Relaxed structures: amorphous Sn80Al20 oxide

A learned potential made each cell by melting and quenching, and DFT then relaxed it at 0 K.

A cell of the glass, with its volume free (Al6O63Sn27), relaxed in r2SCAN+rVV10:
96
Lattice="10.471 0 0 0 10.471 0 0 0 10.471" pbc="T T T"
O 6.061 0.921 0.269
Sn 0.029 0.436 0.533
O 3.187 0.472 0.596
Sn 8.498 2.833 0.616
O 9.259 9.261 0.625
Sn 1.314 3.65 0.716
Sn 6.544 5.172 0.82
Al 10.331 7.787 0.881
O 4.059 8.358 0.864
O 4.688 6.031 1.042
Sn 4.548 1.923 1.077
Al 2.618 9.324 1.203
O 6.518 8.614 1.288
O 10.381 2.339 1.474
O 1.793 5.312 1.648
O 8.288 4.539 1.744
O 2.942 2.981 1.76
O 1.347 8.035 1.807
O 5.509 3.67 1.869
Al 8.126 8.802 1.922
O 9.092 7.275 2.049
Al 5.259 7.501 2.233
O 7.87 1.902 2.312
O 6.679 6.4 2.468
O 0.107 10.38 2.59
Sn 3.475 4.744 2.721
O 5.141 1.263 2.929
O 2.791 9.661 3.019
O 4.243 6.454 3.427
O 7.987 9.798 3.393
Sn 8.35 5.974 3.518
Sn 6.367 2.856 3.56
Sn 9.148 1.009 3.669
Sn 1.103 8.66 3.683
O 5.359 8.65 3.736
Sn 4.191 0.044 4.176
O 4.534 3.576 4.251
O 2.108 4.422 4.267
O 10.236 7.216 4.339
O 7.083 4.565 4.471
O 0.07 1.849 4.757
O 2.209 7.306 4.81
O 7.824 7.529 4.79
Al 6.945 9.162 4.808
O 7.783 2.101 4.856
O 9.558 4.846 4.853
O 2.795 1.318 4.971
Sn 4.199 7.508 5.147
O 5.889 0.154 5.292
Sn 0.894 5.779 5.256
O 0.35 9.525 5.32
Sn 3.097 3.216 5.617
O 3.62 9.357 5.812
O 8.204 9.86 6.047
Sn 1.086 0.739 6.095
Sn 8.144 3.725 6.065
Sn 9.297 8.151 6.191
O 5.949 8.176 6.366
O 1.714 4.679 6.721
O 4.285 6.349 6.727
O 0.421 7.068 7.012
Sn 5.198 9.957 7.112
O 2.03 2.227 7.236
O 4.188 3.806 7.163
O 10.051 1.529 7.337
O 6.746 4.615 7.322
O 9.564 4.337 7.448
O 8.225 6.866 7.434
O 4.627 1.375 7.462
O 7.432 2.191 7.502
O 1.84 10.158 7.722
Sn 6.193 6.538 7.781
Sn 8.47 0.423 7.905
Sn 3.107 5.295 8.049
O 9.739 9.233 8.033
Sn 5.718 3.01 8.314
Sn 0.481 3.102 8.268
Sn 1.092 8.391 8.502
O 6.797 9.97 8.454
Sn 3.025 1.016 8.89
Sn 9.175 5.772 8.873
O 4.136 9.776 8.884
O 2.679 7.113 9.011
O 4.8 5.435 9.116
O 5.535 7.768 9.234
O 1.832 4.293 9.285
O 4.151 2.62 9.659
O 1.252 1.8 9.785
O 7.463 6.128 9.773
O 10.465 7.008 9.773
O 8.968 1.212 9.878
O 6.866 3.492 10.042
O 9.878 4.029 9.96
Al 4.168 6.978 10.076
Sn 5.73 9.551 10.184
O 1.304 9.442 10.301

A cell of the glass, with its volume free (Al6O65Sn28), relaxed in r2SCAN+rVV10:
99
Lattice="10.6591 0 0 0 10.6591 0 0 0 10.6591" pbc="T T T"
O 10.326 0.4 0.07
O 8.288 8.856 0.165
O 10.194 7.371 0.301
Sn 4.165 5.929 0.371
Sn 6.305 2.6 0.494
O 8.383 4.865 0.454
Sn 1.47 3.127 0.627
Sn 8.235 6.801 0.603
O 6.203 6.463 0.785
O 0.167 4.681 0.86
Sn 6.919 10.171 0.914
Sn 10.187 9.432 1.11
O 2.787 4.563 1.25
Sn 3.419 0.132 1.342
O 5.392 0.805 1.45
O 1.635 9.567 1.44
Al 9.326 3.894 1.689
O 10.591 2.475 1.772
O 8 2.614 1.786
O 2.463 1.767 1.923
O 5.414 3.695 1.856
O 5.908 8.941 2.124
O 8.579 10.528 2.111
O 4.103 6.475 2.275
O 8.059 7.181 2.636
Sn 6.016 6.898 2.76
O 10.508 8.272 2.807
Al 2.815 5.228 2.917
Al 8.143 1.387 3.098
O 3.638 9.777 3.078
Sn 1.798 8.79 3.296
Sn 0.959 1.806 3.375
O 9.455 4.733 3.417
O 1.441 3.913 3.548
Al 5.533 3.693 3.649
O 2.144 6.758 3.699
Al 5.385 9.742 3.741
O 6.792 0.3 3.872
O 0.741 10.5 3.932
O 3.905 4.458 4.034
O 6.401 5.255 4.039
O 9.663 1.627 4.097
O 7.232 2.772 4.221
Sn 9.269 7.536 4.229
O 5.802 8.079 4.381
Al 0.326 4.861 4.558
O 2.375 1.59 4.858
O 4.971 2.575 5.03
Sn 8.158 4.363 5.037
O 0.089 6.573 5.156
O 2.152 8.839 5.34
O 4.764 10.461 5.338
O 9.022 9.105 5.353
Sn 9.906 0.16 5.497
Sn 3.111 3.356 5.527
Sn 6.308 1.215 5.605
O 8.103 6.425 5.555
O 10.089 3.875 5.737
Sn 2.144 6.894 5.814
O 1.766 4.925 5.866
O 4.208 6.707 6.147
Sn 6.242 7.16 6.059
Sn 2.857 10.608 6.133
O 8.311 1.17 6.3
O 0.783 0.205 6.842
O 7.855 3.778 6.978
O 6.711 8.767 7.061
O 1.81 2.731 7.156
O 4.078 3.968 7.196
O 3.641 1.214 7.512
O 6.227 1.03 7.635
Sn 0.247 3.796 7.572
O 6.205 5.833 7.578
O 3.636 9.369 7.678
O 2.192 6.755 7.878
Sn 4.208 5.809 7.967
Sn 8.007 1.663 8.357
O 8.993 10.376 8.36
O 9.964 2.227 8.509
Sn 7.815 5.02 8.55
O 9.93 5.284 8.52
Sn 3.251 2.855 8.708
Sn 7.75 8.864 8.705
Sn 4.809 0.096 8.761
Sn 0.335 0.377 8.893
O 0.917 9.139 9.094
O 7.998 6.922 9.194
Sn 2.712 8.365 9.203
O 1.566 4.256 9.3
O 7.13 3.348 9.371
O 4.457 7.232 9.399
O 4.321 4.56 9.601
O 6.131 9.545 9.686
O 1.878 1.737 9.82
O 4.667 1.901 9.858
Sn 0.604 5.948 10.061
O 3.574 9.955 10.231
O 7.379 1.07 10.281
O 2.261 6.927 10.635

A cell of the glass, with its volume free (Al6O65Sn28), relaxed in r2SCAN+rVV10:
99
Lattice="10.7552 0 0 0 10.7552 0 0 0 10.7552" pbc="T T T"
O 2.892 9.703 0.199
O 10.605 4.068 0.409
Sn 10.229 9.829 0.734
Sn 6.963 4.007 0.828
O 10.34 7.659 0.839
Al 2.216 0.61 0.903
O 6.122 0.8 0.871
O 5.432 8.417 1.094
Sn 6.994 9.73 1.115
Sn 1.633 4.792 1.159
O 5.687 5.533 1.197
Sn 3.431 8.111 1.196
O 9.303 0.736 1.27
O 2.163 6.678 1.269
Sn 10.037 2.483 1.446
O 1.416 2.234 1.645
O 1.034 10.159 1.951
O 3.575 0.947 2.128
O 8.454 3.692 2.072
O 5.579 3.192 2.179
O 8.606 9.38 2.263
O 8.337 6.669 2.444
Al 10.063 6.862 2.425
O 3.069 4.197 2.474
O 0.325 5.335 2.664
Sn 5.538 1.252 2.765
O 3.047 8.725 3.124
O 6.206 10.102 3.109
Sn 4.859 4.89 3.175
Sn 2.68 2.329 3.297
O 10.079 2.553 3.424
O 7.472 1.533 3.551
O 5.193 6.907 3.698
O 6.793 4.78 3.757
O 10.705 7.762 3.769
Sn 1.072 9.363 3.802
Sn 7.272 6.713 4.037
Sn 8.228 3.364 4.085
Sn 8.004 10.313 4.148
O 1.894 0.622 4.309
O 4.425 2.008 4.357
O 10.046 10.525 4.503
Sn 0.867 5.234 4.635
O 2.42 6.397 4.609
O 1.516 3.263 4.697
O 9.406 5.108 4.729
Sn 0.127 1.608 4.936
Sn 3.726 7.881 4.898
O 4.23 4.62 5.057
O 7.497 8.451 5.079
O 2.024 9.017 5.576
O 4.501 9.842 5.721
O 9.392 2.636 5.785
O 6.892 3.117 5.898
O 7.351 0.426 5.954
O 7.299 5.972 5.98
Sn 4.922 3.144 6.078
Sn 2.757 0.053 6.255
O 0.991 1.066 6.603
O 0.341 5 6.612
O 4.856 7.376 6.582
Sn 9.101 5.305 6.758
O 4.304 1.41 6.984
Sn 6.968 7.593 7.047
Sn 8.126 2.061 7.175
Sn 5.793 10.646 7.161
O 2.336 6.126 7.843
O 8.83 7.043 7.825
O 7.347 9.355 7.788
O 4.603 4.185 7.887
O 8.411 3.948 8.033
O 9.453 0.712 8.086
O 2.307 2.754 8.145
Sn 4.222 6.236 8.149
O 2.244 10.483 8.208
O 6.648 1.403 8.348
Sn 1.295 4.539 8.391
Sn 0.749 1.248 8.581
O 6.206 6.472 8.6
O 4.927 9.852 8.742
O 10.652 3.056 8.814
Al 8.628 10.062 8.78
O 10.442 5.559 9.195
Sn 3.897 2.976 9.416
O 9.898 9.091 9.537
Al 3.477 10.387 9.45
Al 9.339 4.065 9.672
Sn 9.337 7.098 9.888
O 4.132 7.07 10.038
Al 6.919 1.505 10.143
O 3.344 1.252 10.217
O 5.742 3.019 10.204
O 2.586 4.366 10.176
O 7.749 10.639 10.156
O 0.744 0.522 10.446
O 8.26 2.731 10.433
O 8.131 5.386 10.415
Sn 6.075 6.92 10.58
O 7.652 8.082 10.567
